Relaxed point defects in FeCo3B4 (Pm)

Each is one defect in a periodic cell, named by the atoms that it adds and removes. Nearby atoms may have rearranged, and its site needn't be the most stable one. Unless it was free, the lattice is the bulk crystal's, which may come from another functional.

P in place of one Fe atom (B48Co36Fe11P, net moment 9 μB), relaxed in r2SCAN:
96
Lattice="-7.7928 0 -5.1542 7.8948 0 -5.2442 -0.051 -9.0355 5.1992" pbc="T T T"
B 0.061 -1.522 -8.823
B -0.912 0 -8.42
Co 1.058 -3.009 -7.826
Co -2.866 0 -7.788
Co 1.038 0 -7.728
Co -0.922 -4.514 -7.066
Co 3.002 -1.504 -7.089
Co -0.913 -1.527 -7.024
B 1.075 -4.511 -6.338
B -2.851 -1.508 -6.307
B 1.079 -1.518 -6.307
B 5.772 0 -6.07
B 2.028 -3.015 -5.972
B -5.723 0 -6.045
B -1.915 -3.017 -5.946
B -1.898 0 -5.941
B 2.019 0 -5.922
P 7.736 0 -5.285
Fe 0.066 -5.976 -5.191
Fe -3.877 -2.987 -5.172
Fe 0.063 -3.03 -5.195
Fe 4.005 -2.999 -5.224
Fe -3.858 0 -5.181
Fe 0.066 0 -5.189
Fe 3.956 0 -5.215
Co 1.866 -7.663 -4.514
Co -1.864 -7.595 -4.493
Co 2.014 -4.513 -4.461
Co 2.003 -1.525 -4.45
Co -5.978 -1.372 -4.469
Co 5.979 -1.44 -4.538
Co -1.935 -4.503 -4.434
Co -1.923 -1.515 -4.433
B -3.902 -4.511 -3.666
B 0.014 -4.52 -3.688
B 3.942 -4.525 -3.711
B -3.936 -1.501 -3.681
B 0.011 -1.51 -3.685
B 3.946 -1.504 -3.718
B 0.01 -7.514 -3.623
B 2.939 -6.035 -3.37
B 2.968 -3.022 -3.363
B 6.872 -3.016 -3.394
B -0.967 0 -3.368
B 2.972 0 -3.367
B -4.875 -6.014 -3.318
B -0.972 -6.019 -3.349
B -4.905 -3 -3.325
B -0.964 -3.008 -3.325
B -4.913 0 -3.299
Co 4.924 -3.003 -2.654
Co -2.947 0 -2.651
Co 1.016 0 -2.65
Co -2.92 -6.033 -2.609
Co 1.007 -6.026 -2.627
Co 4.92 -6.047 -2.649
Co -2.924 -2.989 -2.604
Co 0.985 -3.016 -2.62
Co 2.951 -7.532 -1.89
Co -0.973 -4.522 -1.867
Co 2.963 -4.521 -1.876
Co 2.97 -1.53 -1.894
Co -4.873 -7.506 -1.85
Co -0.964 -7.508 -1.824
Co -4.881 -4.515 -1.831
Co -0.916 -1.411 -1.766
B -6.791 -7.5 -1.15
B 4.902 -7.508 -1.181
B 4.946 -4.522 -1.162
B 1.053 -1.535 -1.195
B -2.902 -7.527 -1.108
B 1.028 -7.518 -1.108
B -2.898 -4.514 -1.117
B 1.023 -4.525 -1.139
B -2.942 -1.528 -1.136
B 1.977 -6.021 -0.773
B 5.902 -6.023 -0.802
B -1.942 -3.013 -0.757
B 1.958 -3.021 -0.756
B -5.886 -6.015 -0.711
B -1.966 -6.019 -0.747
Fe -3.928 -6.049 0.027
Fe 0.012 -6.006 0.004
Fe 3.953 -6.036 -0.025
Fe 0.015 -3.059 0.009
Co 1.952 -7.511 0.749
Co 1.963 -4.523 0.738
Co -1.974 -7.52 0.766
Co -1.986 -4.532 0.765
B -3.987 -7.534 1.518
B -0.04 -7.525 1.514
B 3.895 -7.532 1.481
B -0.037 -4.515 1.511
B -1.015 -6.028 1.874
Co 0.934 -6.019 2.579
Co -0.967 -7.624 3.433

P in place of one Co atom (B48Co35Fe12P, net moment 11 μB), relaxed in r2SCAN:
96
Lattice="-7.7928 0 -5.1542 7.8948 0 -5.2442 -0.051 -9.0355 5.1992" pbc="T T T"
B 0.072 -1.505 -8.885
B -0.96 -0.027 -8.52
Co 1.044 -3.006 -7.822
Co -0.911 -1.49 -7.056
Co 3.002 -1.502 -7.087
Co -0.904 -4.529 -7.048
B 1.063 -4.514 -6.337
B -2.854 -1.512 -6.311
B 1.075 -1.506 -6.338
B -1.898 -3.013 -5.953
B 2.017 -3.011 -5.979
B -5.811 -0.018 -6.001
B 2.013 -0.005 -5.966
B -1.921 -0.005 -5.939
Fe 0.107 -8.964 -5.16
Fe 0.107 -6.095 -5.16
Fe -3.854 -3.026 -5.184
Fe 0.063 -3.001 -5.204
Fe 3.989 -2.997 -5.229
Fe 0.063 -0.017 -5.204
Fe 3.988 -0.019 -5.233
Co -1.97 -7.53 -4.458
Co 2.002 -4.513 -4.478
Co 2.002 -1.516 -4.466
Co 5.935 -1.503 -4.488
Co -1.909 -4.52 -4.443
Co -5.842 -1.51 -4.434
Co -1.935 -1.504 -4.44
P 1.75 -7.53 -4.281
B -3.904 -4.514 -3.667
B 0.021 -4.519 -3.686
B 3.946 -4.502 -3.727
B -3.897 -1.522 -3.682
B 0.014 -1.513 -3.692
B 3.94 -1.51 -3.712
B -0.19 -7.53 -3.596
B 2.96 -3.011 -3.36
B 6.883 -3.01 -3.376
B 2.958 -0.01 -3.38
B -4.886 -6.013 -3.335
B -1.011 -5.997 -3.321
B 3.005 -5.993 -3.326
B -4.883 -3.012 -3.315
B -0.961 -3.014 -3.331
B -4.839 -0.031 -3.281
B -0.962 -0.003 -3.342
Co 1.025 -8.966 -2.682
Co 1.025 -6.093 -2.682
Co -2.941 -9.033 -2.592
Co -2.941 -6.026 -2.592
Co 4.926 -6.021 -2.636
Co -2.921 -3.013 -2.6
Co 0.993 -3.018 -2.623
Co 4.923 -3.01 -2.645
Co -2.918 -0.003 -2.591
Co 0.994 -0.014 -2.648
Co -4.897 -7.53 -1.882
Co 2.961 -7.53 -1.855
Co -0.962 -4.534 -1.857
Co 2.951 -4.522 -1.888
Co 2.96 -1.517 -1.877
Co -0.994 -7.53 -1.785
Co -4.883 -4.506 -1.832
Co -0.955 -1.494 -1.849
B -6.815 -7.53 -1.166
B 4.947 -7.53 -1.164
B 4.953 -4.515 -1.161
B -2.937 -7.53 -1.11
B 1.013 -7.53 -1.092
B -2.905 -4.512 -1.112
B 1.024 -4.518 -1.139
B -2.891 -1.509 -1.116
B 1.012 -1.509 -1.138
B 5.894 -9.034 -0.794
B -5.862 -6.006 -0.802
B 1.962 -6.018 -0.767
B 5.894 -6.025 -0.794
B -1.949 -3.011 -0.754
B 1.966 -3.013 -0.779
B -1.972 -6.019 -0.74
Fe -3.952 -8.996 0.022
Fe -3.952 -6.063 0.022
Fe 0.012 -6.007 -0.005
Fe 3.937 -6.005 -0.033
Fe 0.012 -3.023 -0.005
Co -1.973 -7.53 0.749
Co 1.951 -7.53 0.736
Co 1.951 -4.507 0.733
Co -1.986 -4.52 0.759
B -0.032 -7.53 1.504
B 3.886 -7.53 1.454
B -0.037 -4.511 1.507
B -3.904 -7.53 1.561
B -1.014 -6.021 1.857
Co 0.943 -6.01 2.551
Co -1.008 -7.53 3.337

P in place of one B atom (B47Co36Fe12P, net moment 11.3 μB), relaxed in r2SCAN:
96
Lattice="-7.7928 0 -5.1542 7.8948 0 -5.2442 -0.051 -9.0355 5.1992" pbc="T T T"
B 0.065 -1.512 -8.898
B -0.927 0 -8.55
Co 1.037 0 -7.864
Co 1.039 -3.028 -7.841
Co -2.88 0 -7.8
Co -0.924 -4.519 -7.056
Co 3.028 -1.562 -7.102
Co -0.924 -1.509 -7.065
B 0.99 -1.606 -6.367
B 1.067 -4.53 -6.34
B -2.853 -1.508 -6.315
B -1.91 -3.016 -5.95
B 2.009 -3.04 -5.976
B -1.912 0 -5.955
P 2.073 0 -5.952
B 5.952 0 -5.995
B -5.829 0 -5.929
Fe 0.062 -6.02 -5.204
Fe -3.859 -3.016 -5.183
Fe 0.044 -3.036 -5.198
Fe 3.984 -3.02 -5.221
Fe -3.859 0 -5.187
Fe 0.035 0 -5.183
Fe 4.037 0 -5.178
Co 1.998 -7.528 -4.468
Co 1.997 -4.513 -4.461
Co 5.924 -1.52 -4.478
Co -1.919 -7.515 -4.433
Co -1.927 -4.519 -4.438
Co 1.988 -1.555 -4.429
Co -5.846 -1.507 -4.423
Co -1.928 -1.507 -4.44
B 0.014 -7.524 -3.699
B -3.905 -4.518 -3.665
B 0.007 -4.516 -3.685
B 3.939 -4.517 -3.71
B -3.901 -1.508 -3.683
B 0.001 -1.512 -3.676
B 3.945 -1.516 -3.687
B 2.956 -6.011 -3.381
B 6.874 -3.017 -3.384
B -4.881 -6.011 -3.293
B -0.97 -6.018 -3.339
B -4.888 -3.025 -3.336
B -0.973 -3.013 -3.329
B 2.963 -3.025 -3.338
B -4.872 0 -3.337
B -0.974 0 -3.325
B 2.957 0 -3.324
Co -2.93 -6.021 -2.598
Co 0.988 -6.008 -2.641
Co 4.914 -6.021 -2.649
Co -2.929 -3.014 -2.604
Co 0.985 -3.017 -2.615
Co 4.914 -3.015 -2.643
Co -2.933 0 -2.591
Co 0.991 0 -2.622
Co -0.975 -7.526 -1.866
Co 2.977 -7.473 -1.903
Co -0.975 -4.517 -1.857
Co 2.954 -4.519 -1.877
Co -0.969 -1.504 -1.851
Co 2.952 -1.507 -1.871
Co -4.892 -7.528 -1.826
Co -4.89 -4.517 -1.832
B 4.955 -7.521 -1.156
B 0.939 -7.429 -1.168
B 4.941 -4.519 -1.163
B -6.826 -7.53 -1.094
B -2.905 -7.527 -1.115
B -2.903 -4.516 -1.118
B 1.016 -4.505 -1.141
B -2.889 -1.515 -1.111
B 1.017 -1.506 -1.139
B -1.961 -6.02 -0.751
B 1.958 -5.996 -0.777
B 5.891 -6.019 -0.798
B -1.953 -3.016 -0.753
B 1.967 -3.011 -0.774
B -5.877 -6.024 -0.729
Fe -3.911 -6.02 0.016
Fe -0.007 -5.999 0.001
Fe 3.933 -6.016 -0.022
Fe 0.011 -3.016 -0.005
Fe 0.01 0 -0.006
Co 1.946 -4.523 0.738
Co -1.979 -7.528 0.759
Co 1.937 -7.48 0.77
Co -1.978 -4.517 0.762
B -3.952 -7.527 1.516
B -0.05 -7.523 1.523
B 3.894 -7.52 1.512
B -0.044 -4.52 1.514
B -1.024 -6.023 1.87
Co 0.934 -6.019 2.585
Co -1.02 -7.531 3.348
